Relaxed structures: Ag4Ge2S4TeSe

Biaxial strain was applied to Ag4Ge2S4TeSe in the (001) plane. Positive strain is tensile. Indices refer to the conventional cell of the ordered crystal (Cm). The atoms and the rest of the lattice relaxed, so that the only stress is the imposed one.

Ag4Ge2S4TeSe (Cm), relaxed in r2SCAN (VASP):
{"group": "Cm", "cell": {"a": 7.177, "b": 11.965, "c": 6.804, "beta": 91.47}, "sites": [["Ag", "4b", 0.1484, 0.1678, 0.4986], ["Ag", "4b", 0.3612, 0.3228, 0.0077], ["Ge", "2a", 0.1682, 0.5, 0.4438], ["Ge", "2a", 0.3199, 0, 0.9589], ["S", "4b", 0.1814, 0.1558, 0.8704], ["S", "4b", 0.312, 0.3435, 0.3712], ["Se", "2a", 0.345, 0, 0.3232], ["Te", "2a", 0.1611, 0.5, 0.8331]]}

Ag4Ge2S4TeSe (Cm), -2% biaxial strain in the (001) plane, relaxed in r2SCAN (VASP):
{"group": "Cm", "cell": {"a": 7.033, "b": 11.725, "c": 6.941, "beta": 91.3}, "sites": [["Ag", "4b", 0.1396, 0.1751, 0.9829], ["Ag", "4b", 0.3508, 0.335, 0.492], ["Ge", "2a", 0.178, 0.5, 0.0447], ["Ge", "2a", 0.3346, 0, 0.5602], ["S", "4b", 0.1867, 0.1588, 0.6311], ["S", "4b", 0.3197, 0.342, 0.1323], ["Se", "2a", 0.1588, 0.5, 0.6864], ["Te", "2a", 0.3351, 0, 0.1773]]}

Ag4Ge2S4TeSe (Cm), -2% biaxial strain in the (001) plane, relaxed in PBEsol (GPAW):
{"group": "Cm", "cell": {"a": 6.926, "b": 11.607, "c": 6.882, "beta": 90.82}, "sites": [["Ag", "4b", 0.1535, 0.1657, 0.5085], ["Ag", "4b", 0.3545, 0.3245, 0.0165], ["Ge", "2a", 0.1678, 0.5, 0.4402], ["Ge", "2a", 0.3194, 0, 0.956], ["S", "4b", 0.1754, 0.1607, 0.8653], ["S", "4b", 0.3201, 0.3383, 0.3678], ["Se", "2a", 0.3368, 0, 0.3174], ["Te", "2a", 0.169, 0.5, 0.825]]}

Ag4Ge2S4TeSe (Cm), -1% biaxial strain in the (001) plane, relaxed in r2SCAN (VASP):
{"group": "Cm", "cell": {"a": 7.105, "b": 11.845, "c": 6.872, "beta": 91.36}, "sites": [["Ag", "4b", 0.1493, 0.1664, 0.5034], ["Ag", "4b", 0.3603, 0.324, 0.0123], ["Ge", "2a", 0.167, 0.5, 0.4415], ["Ge", "2a", 0.3207, 0, 0.9573], ["S", "4b", 0.1807, 0.1568, 0.8691], ["S", "4b", 0.313, 0.3424, 0.37], ["Se", "2a", 0.3432, 0, 0.3185], ["Te", "2a", 0.1626, 0.5, 0.8277]]}

Ag4Ge2S4TeSe (Cm), -1% biaxial strain in the (001) plane, relaxed in PBEsol (GPAW):
{"group": "Cm", "cell": {"a": 6.996, "b": 11.726, "c": 6.814, "beta": 90.91}, "sites": [["Ag", "4b", 0.1539, 0.1669, 0.504], ["Ag", "4b", 0.3543, 0.3237, 0.012], ["Ge", "2a", 0.1697, 0.5, 0.4418], ["Ge", "2a", 0.3178, 0, 0.9575], ["S", "4b", 0.1754, 0.1597, 0.8667], ["S", "4b", 0.32, 0.3394, 0.3691], ["Se", "2a", 0.3391, 0, 0.3221], ["Te", "2a", 0.1663, 0.5, 0.8301]]}

Ag4Ge2S4TeSe (Cm), +1% biaxial strain in the (001) plane, relaxed in r2SCAN (VASP):
{"group": "Cm", "cell": {"a": 7.249, "b": 12.084, "c": 6.739, "beta": 91.54}, "sites": [["Ag", "4b", 0.1468, 0.1694, 0.4942], ["Ag", "4b", 0.3624, 0.3218, 0.0029], ["Ge", "2a", 0.1689, 0.5, 0.4456], ["Ge", "2a", 0.3198, 0, 0.9611], ["S", "4b", 0.1826, 0.1548, 0.8718], ["S", "4b", 0.3108, 0.3445, 0.3722], ["Se", "2a", 0.3463, 0, 0.328], ["Te", "2a", 0.1599, 0.5, 0.8379]]}

Ag4Ge2S4TeSe (Cm), +1% biaxial strain in the (001) plane, relaxed in PBEsol (GPAW):
{"group": "Cm", "cell": {"a": 7.138, "b": 11.963, "c": 6.683, "beta": 91.08}, "sites": [["Ag", "4b", 0.1452, 0.1776, 0.9968], ["Ag", "4b", 0.3466, 0.3309, 0.5046], ["Ge", "2a", 0.1844, 0.5, 0.0396], ["Ge", "2a", 0.3277, 0, 0.5555], ["S", "4b", 0.181, 0.1587, 0.6285], ["S", "4b", 0.3236, 0.342, 0.1305], ["Se", "2a", 0.1575, 0.5, 0.669], ["Te", "2a", 0.3376, 0, 0.1605]]}

Ag4Ge2S4TeSe (Cm), +2% biaxial strain in the (001) plane, relaxed in r2SCAN (VASP):
{"group": "Cm", "cell": {"a": 7.32, "b": 12.204, "c": 6.677, "beta": 91.59}, "sites": [["Ag", "4b", 0.1453, 0.171, 0.4902], ["Ag", "4b", 0.3636, 0.3209, 0.9984], ["Ge", "2a", 0.1693, 0.5, 0.4471], ["Ge", "2a", 0.3195, 0, 0.9629], ["S", "4b", 0.1838, 0.1539, 0.8732], ["S", "4b", 0.3097, 0.3455, 0.3731], ["Se", "2a", 0.3475, 0, 0.3325], ["Te", "2a", 0.1588, 0.5, 0.8425]]}

Ag4Ge2S4TeSe (Cm), +2% biaxial strain in the (001) plane, relaxed in PBEsol (GPAW):
{"group": "Cm", "cell": {"a": 7.208, "b": 12.081, "c": 6.621, "beta": 91.19}, "sites": [["Ag", "4b", 0.1528, 0.1703, 0.4914], ["Ag", "4b", 0.3555, 0.3217, 0.999], ["Ge", "2a", 0.1731, 0.5, 0.4458], ["Ge", "2a", 0.315, 0, 0.9617], ["S", "4b", 0.177, 0.1572, 0.8709], ["S", "4b", 0.3182, 0.3422, 0.3728], ["Se", "2a", 0.3438, 0, 0.3351], ["Te", "2a", 0.161, 0.5, 0.8439]]}

Ag4Ge2S4TeSe (Cm), +2% biaxial strain in the (001) plane, other dimensions held, relaxed in r2SCAN (VASP):
{"group": "Cm", "cell": {"a": 7.32, "b": 12.204, "c": 6.804, "beta": 91.49}, "sites": [["Ag", "4b", 0.1487, 0.1706, 0.4953], ["Ag", "4b", 0.3592, 0.3221, 0.0016], ["Ge", "2a", 0.1704, 0.5, 0.445], ["Ge", "2a", 0.3189, 0, 0.9613], ["S", "4b", 0.1817, 0.1538, 0.8733], ["S", "4b", 0.3123, 0.3456, 0.3722], ["Se", "2a", 0.3493, 0, 0.3271], ["Te", "2a", 0.1576, 0.5, 0.8365]]}

Ag4Ge2S4TeSe (Cm), +2% biaxial strain in the (001) plane, other dimensions held, relaxed in PBEsol (GPAW):
{"group": "Cm", "cell": {"a": 7.208, "b": 12.081, "c": 6.748, "beta": 91.01}, "sites": [["Ag", "4b", 0.1544, 0.1701, 0.496], ["Ag", "4b", 0.3528, 0.3226, 0.002], ["Ge", "2a", 0.1734, 0.5, 0.4445], ["Ge", "2a", 0.315, 0, 0.9611], ["S", "4b", 0.176, 0.1571, 0.8706], ["S", "4b", 0.3198, 0.3423, 0.3712], ["Se", "2a", 0.3446, 0, 0.3309], ["Te", "2a", 0.1608, 0.5, 0.8389]]}
